Relaxed crystal structures

MgAl2O4 (R3m), relaxed in r2SCAN:
{"group": "R3m", "cell": {"a": 5.698, "c": 28.202}, "sites": [["Mg", "3a", 0, 0, 0.25], ["Mg", "3a", 0, 0, 0.4407], ["Mg", "3a", 0, 0, 0.5627], ["Mg", "3a", 0, 0, 0.9383], ["Al", "3a", 0, 0, 0.0627], ["Al", "3a", 0, 0, 0.753], ["Al", "9b", 0.4962, 0.5038, 0.0009], ["Al", "9b", 0.4991, 0.5009, 0.5005], ["O", "3a", 0, 0, 0.126], ["O", "3a", 0, 0, 0.3712], ["O", "3a", 0, 0, 0.6356], ["O", "3a", 0, 0, 0.869], ["O", "9b", 0.1536, -0.1536, 0.2016], ["O", "9b", -0.1547, 0.1547, 0.299], ["O", "9b", 0.156, -0.156, 0.7098], ["O", "9b", -0.147, 0.147, 0.7939]]}

MgAl2O4 (P3m1), relaxed in r2SCAN:
{"group": "P3m1", "cell": {"a": 5.71, "c": 14.067}, "sites": [["Mg", "1a", 0, 0, 0.5], ["Mg", "1a", 0, 0, 0.8737], ["Mg", "1c", "2/3", "1/3", 0.4574], ["Mg", "1c", "2/3", "1/3", 0.2145], ["Mg", "1b", "1/3", "2/3", 0.7898], ["Mg", "1b", "1/3", "2/3", 0.5439], ["Al", "1a", 0, 0, 0.1242], ["Al", "1c", "2/3", "1/3", 0.8318], ["Al", "1b", "1/3", "2/3", 0.171], ["Al", "3d", 0.503, 0.497, -0.0003], ["Al", "3d", 0.1676, 0.8324, 0.3329], ["Al", "3d", 0.8347, 0.1653, 0.6673], ["O", "1a", 0, 0, 0.2491], ["O", "1a", 0, 0, 0.7395], ["O", "1c", "2/3", "1/3", 0.5982], ["O", "1c", "2/3", "1/3", 0.0726], ["O", "1b", "1/3", "2/3", 0.9366], ["O", "1b", "1/3", "2/3", 0.4021], ["O", "3d", 0.8461, 0.1539, 0.3996], ["O", "3d", 0.1543, 0.8457, 0.5959], ["O", "3d", 0.5193, 0.4807, 0.7504], ["O", "3d", 0.816, 0.184, 0.9248], ["O", "3d", 0.176, 0.824, 0.0816], ["O", "3d", 0.48, 0.52, 0.2507]]}

MgAl2O4 (R3m), relaxed in r2SCAN:
{"group": "R3m", "cell": {"a": 5.716, "c": 56.218}, "sites": [["Mg", "3a", 0, 0, 0.125], ["Mg", "3a", 0, 0, 0.0313], ["Mg", "3a", 0, 0, 0.2186], ["Mg", "3a", 0, 0, 0.4688], ["Mg", "3a", 0, 0, 0.5304], ["Mg", "3a", 0, 0, 0.7204], ["Mg", "3a", 0, 0, 0.7813], ["Mg", "3a", 0, 0, 0.97], ["Al", "3a", 0, 0, 0.2815], ["Al", "3a", 0, 0, 0.3753], ["Al", "3a", 0, 0, 0.6265], ["Al", "3a", 0, 0, 0.8748], ["Al", "9b", 0.5018, 0.4982, 0.0005], ["Al", "9b", 0.503, 0.497, 0.2502], ["Al", "9b", 0.5015, 0.4985, 0.5003], ["Al", "9b", 0.4988, 0.5012, 0.7498], ["O", "3a", 0, 0, 0.0648], ["O", "3a", 0, 0, 0.1853], ["O", "3a", 0, 0, 0.3131], ["O", "3a", 0, 0, 0.4335], ["O", "3a", 0, 0, 0.5682], ["O", "3a", 0, 0, 0.6843], ["O", "3a", 0, 0, 0.8169], ["O", "3a", 0, 0, 0.9353], ["O", "9b", -0.1551, 0.1551, 0.1007], ["O", "9b", -0.1486, 0.1486, 0.3514], ["O", "9b", -0.157, 0.157, 0.6047], ["O", "9b", -0.1472, 0.1472, 0.855], ["O", "9b", 0.1552, -0.1552, 0.1495], ["O", "9b", 0.1466, -0.1466, 0.3954], ["O", "9b", 0.1477, -0.1477, 0.647], ["O", "9b", 0.15, -0.15, 0.8986]]}
